Relaxed surfaces of TbNiSiH2 (P63/mmc)

Miller indices refer to the conventional cell with roughly a = 4.0 Å, c = 8.0 Å. A slab's termination, or an adsorbate's site, needn't be the most stable one. Unless it was free, the lattice is the bulk crystal's, which may come from another functional.

A (10-12) slab (16 H, 8 Ni, 8 Si and 8 Tb atoms), relaxed in r2SCAN:
40
Lattice="4.0203 0 0 0 10.5963 0 0 0 26.1987" pbc="T T F"
H 2.01 10.05 7.855
H 2.01 4.06 8.522
Ni 2.01 0.592 8.839
Si 0 6.083 8.809
Tb 2.01 8.21 9.233
Tb 0 3.004 9.361
Ni 2.01 5.232 9.508
Si 0 10.563 9.541
H 2.01 1.928 9.641
H 0 7.722 10.203
H 2.01 6.379 10.574
H 0 1.755 11.209
Ni 0 9.041 11.25
Si 2.01 3.779 11.394
Tb 0 6.002 11.813
Tb 2.01 0.719 11.864
Ni 0 2.98 12.229
Si 2.01 8.283 12.197
H 0 10.213 12.33
H 2.01 5.584 12.893
H 0 4.168 13.305
H 2.01 10.136 13.869
Si 0 1.47 14.002
Ni 2.01 6.773 13.97
Tb 0 9.033 14.335
Tb 2.01 3.75 14.386
Si 0 5.974 14.805
Ni 2.01 0.711 14.948
H 2.01 7.998 14.989
H 0 3.373 15.625
H 2.01 2.031 15.996
H 0 7.825 16.558
Ni 0 4.521 16.691
Si 2.01 9.786 16.658
Tb 2.01 6.749 16.837
Tb 0 1.542 16.965
Si 2.01 3.67 17.39
Ni 0 9.16 17.359
H 0 5.692 17.677
H 0 10.299 18.344

A (10-12) slab (16 H, 8 Ni, 8 Si and 8 Tb atoms), relaxed in r2SCAN:
40
Lattice="4.0203 0 0 0 10.5963 0 0 0 25.5561" pbc="T T F"
H 0 4.512 7.984
H 2.01 10.126 8.186
Si 0 1.485 8.521
Ni 2.01 6.721 8.783
Tb 2.01 3.67 8.854
Si 0 5.818 8.99
Tb 0 9.014 9.024
Ni 2.01 0.68 9.181
H 2.01 8.131 9.431
H 0 3.177 9.928
H 2.01 1.846 10.271
Ni 0 4.43 10.969
H 0 7.847 10.956
Si 2.01 9.825 11.069
Tb 0 1.448 11.508
Tb 2.01 6.707 11.48
Si 2.01 3.676 11.868
Ni 0 9.033 11.908
H 0 5.652 11.96
H 2.01 0.977 12.56
H 0 10.22 12.996
Ni 2.01 2.164 13.648
H 2.01 5.545 13.596
Si 0 7.521 13.689
Tb 2.01 9.749 14.048
Tb 0 4.49 14.076
Si 0 1.371 14.487
H 2.01 3.35 14.6
Ni 2.01 6.767 14.587
H 0 9.351 15.285
H 2.01 8.02 15.628
H 0 3.066 16.126
Ni 0 10.517 16.375
Tb 2.01 2.183 16.532
Si 2.01 5.379 16.566
Tb 0 7.527 16.703
Ni 0 4.476 16.773
Si 2.01 9.712 17.035
H 0 1.071 17.37
H 2.01 6.685 17.572

A (0001) slab (8 H, 4 Ni, 4 Si and 4 Tb atoms), relaxed in r2SCAN with the first 7 atoms held:
20
Lattice="4.0203 0 0 -2.0102 3.4817 0 0 0 29.7784" pbc="T T F"
H 2.01 1.161 13.259
Tb 0 0 13.68
H 0 2.321 14.101
Si 2.01 1.161 15.677
Ni 0 2.321 15.677
H 0 2.321 17.253
Tb 0 0 17.674
Si 2.01 1.161 7.577
Ni 0 2.321 7.773
H 0 2.321 9.382
Tb 0 0 9.659
H 2.01 1.161 10.142
Ni 2.01 1.161 11.691
Si 0 2.321 11.668
H 2.01 1.161 18.146
Si 0 2.321 19.617
Ni 2.01 1.161 19.715
H 2.01 1.161 21.296
Tb 0 0 21.572
H 0 2.321 22.484

A (10-13) slab (40 H, 20 Ni, 20 Si and 20 Tb atoms), relaxed in r2SCAN:
100
Lattice="4.0203 0 0 0 26.2978 0 0 0 25.9545" pbc="T T F"
H 0 4.554 7.531
Ni 0 3.01 7.887
Tb 0 0.102 7.976
Ni 2.01 16.048 8.182
H 0 6.466 8.256
Si 2.01 2.158 8.43
H 2.01 19.508 8.43
Si 0 15.165 8.542
H 0 13.335 8.557
Tb 2.01 5.144 8.699
H 2.01 25.561 8.655
Si 2.01 8.284 8.94
Tb 0 18.284 9.025
Si 0 21.414 9.143
H 2.01 11.465 9.16
H 2.01 17.208 9.224
H 0 24.509 9.306
Ni 0 7.391 9.439
Ni 2.01 20.478 9.619
Tb 0 10.389 9.786
Ni 2.01 0.27 9.929
Tb 2.01 23.483 9.943
Ni 0 13.537 10.069
H 2.01 3.587 10.388
Si 2.01 12.456 10.455
H 0 16.739 10.615
H 2.01 9.716 10.721
Si 0 25.584 10.705
Tb 0 2.415 10.784
H 0 8.325 10.756
Si 0 5.512 10.904
H 2.01 21.393 10.916
H 0 22.771 10.887
Tb 2.01 15.597 10.966
H 2.01 1.241 11.175
Si 2.01 18.668 11.163
H 0 14.433 11.361
Ni 2.01 4.574 11.614
Tb 2.01 7.591 11.847
Ni 0 17.723 11.843
Ni 2.01 10.648 12.005
Tb 0 20.74 12.074
Ni 0 23.785 12.171
H 0 0.842 12.55
Si 0 9.72 12.679
H 0 6.988 12.818
H 2.01 13.985 12.757
H 2.01 5.513 12.911
Si 2.01 22.875 12.884
Tb 0 12.809 12.977
H 2.01 20.105 13.043
Tb 2.01 25.958 12.977
Si 2.01 2.742 13.071
H 0 18.63 13.136
H 2.01 11.632 13.198
Si 0 15.898 13.276
H 0 24.776 13.405
Ni 0 1.832 13.783
Tb 0 4.877 13.88
Ni 2.01 14.97 13.95
Ni 0 7.895 14.112
Tb 2.01 18.027 14.107
Ni 2.01 21.044 14.34
H 0 11.185 14.593
Si 2.01 6.95 14.792
H 2.01 24.377 14.779
H 2.01 4.225 15.038
Tb 2.01 10.021 14.989
H 0 2.847 15.068
Si 0 20.106 15.051
Si 0 0.034 15.25
H 2.01 15.902 15.234
H 0 17.293 15.198
Tb 0 23.203 15.171
H 0 8.879 15.34
Si 2.01 13.162 15.5
H 2.01 22.03 15.567
Ni 0 12.081 15.885
Tb 2.01 2.135 16.012
Ni 2.01 25.348 16.026
Tb 0 15.229 16.169
Ni 2.01 5.14 16.336
Ni 0 18.227 16.516
H 0 1.108 16.649
H 2.01 8.41 16.73
Si 0 4.204 16.812
H 2.01 14.153 16.794
Tb 0 7.333 16.93
Si 2.01 17.334 17.015
H 2.01 0.056 17.3
Tb 2.01 20.474 17.255
Si 0 10.453 17.413
H 0 12.283 17.397
H 2.01 6.11 17.524
Si 2.01 23.46 17.524
H 0 19.152 17.699
Ni 2.01 9.57 17.772
Tb 0 25.516 17.978
Ni 0 22.608 18.067
H 0 21.064 18.423

A (11-24) slab (32 H, 16 Ni, 16 Si and 16 Tb atoms), relaxed in r2SCAN:
80
Lattice="6.9634 0 0 0 11.3333 0 0 0 27.5322" pbc="T T F"
H 2.484 0.203 7.777
H 4.479 5.87 7.777
Ni 2.49 1.237 8.881
Si 4.701 1.557 8.859
Ni 4.474 6.904 8.881
Si 2.263 7.224 8.859
Tb 3.486 4.223 8.981
H 1.134 4.61 9.022
Tb 3.477 9.89 8.981
H 5.829 10.277 9.022
H 2.27 2.474 9.802
H 4.694 8.141 9.802
Ni 1.183 5.658 10.126
Ni 5.78 11.325 10.126
Si 5.842 5.643 10.203
Si 1.122 11.31 10.203
Tb 0.026 2.786 10.309
Tb 6.937 8.453 10.309
H 4.652 3.018 10.46
H 2.311 8.685 10.46
H 5.77 1.065 11.295
H 1.193 6.732 11.295
Ni 4.64 4.214 11.594
Ni 2.324 9.88 11.594
Tb 3.465 1.375 11.717
Si 2.313 4.239 11.68
Tb 3.498 7.041 11.717
Si 4.651 9.906 11.68
H 1.162 1.652 11.917
H 5.801 7.319 11.917
H 4.677 5.304 12.738
H 2.286 10.97 12.738
Ni 1.148 2.795 13.043
Tb 0.002 5.631 13.049
Ni 5.815 8.462 13.043
Tb 6.961 11.298 13.049
Si 5.788 2.795 13.051
Si 1.176 8.462 13.051
H 4.654 0.262 13.336
H 2.309 5.929 13.336
H 1.173 3.902 14.196
H 5.791 9.569 14.196
Si 2.306 1.369 14.481
Ni 4.63 1.369 14.489
Tb 3.479 4.2 14.484
Ni 2.334 7.036 14.489
Si 4.657 7.036 14.481
Tb 3.484 9.867 14.484
H 5.768 4.528 14.794
H 1.195 10.195 14.794
H 4.644 2.513 15.616
H 2.319 8.179 15.616
Tb 6.947 2.79 15.815
Tb 0.016 8.457 15.815
Si 1.169 5.593 15.852
Ni 5.805 5.618 15.938
Ni 1.158 11.284 15.938
Si 5.794 11.259 15.852
H 2.289 3.099 16.237
H 4.675 8.766 16.237
H 1.171 1.147 17.073
H 5.793 6.813 17.073
Tb 3.508 1.378 17.223
Tb 3.455 7.045 17.223
Si 4.603 4.188 17.33
Si 2.36 9.855 17.33
Ni 2.298 4.173 17.406
Ni 4.665 9.84 17.406
H 5.752 1.69 17.731
H 1.212 7.357 17.731
H 2.347 5.221 18.51
H 4.616 10.888 18.51
Tb 6.959 5.609 18.551
Tb 0.005 11.275 18.551
Si 1.219 2.608 18.673
Ni 5.971 2.927 18.651
Si 5.745 8.274 18.673
Ni 0.992 8.594 18.651
H 5.966 3.962 19.755
H 0.997 9.628 19.755
